Relaxed crystal structures

ZrPd6Bi (Fm-3m), relaxed in r2SCAN:
{"group": "Fm-3m", "cell": {"a": 8.096}, "sites": [["Zr", "4a", 0, 0, 0], ["Bi", "4b", 0.5, 0.5, 0.5], ["Pd", "24d", 0, 0.25, 0.25]]}

Zr2Cr4Si5 (Ibam), no spin, relaxed in r2SCAN:
{"group": "Ibam", "cell": {"a": 7.562, "b": 16.033, "c": 4.922}, "sites": [["Zr", "8j", 0.122, 0.1411, 0], ["Cr", "8g", 0, 0.3089, 0.25], ["Cr", "8j", 0.2473, 0.4383, 0], ["Si", "4a", 0, 0, 0.25], ["Si", "8j", 0.0722, 0.5639, 0], ["Si", "8j", 0.2099, 0.789, 0]]}
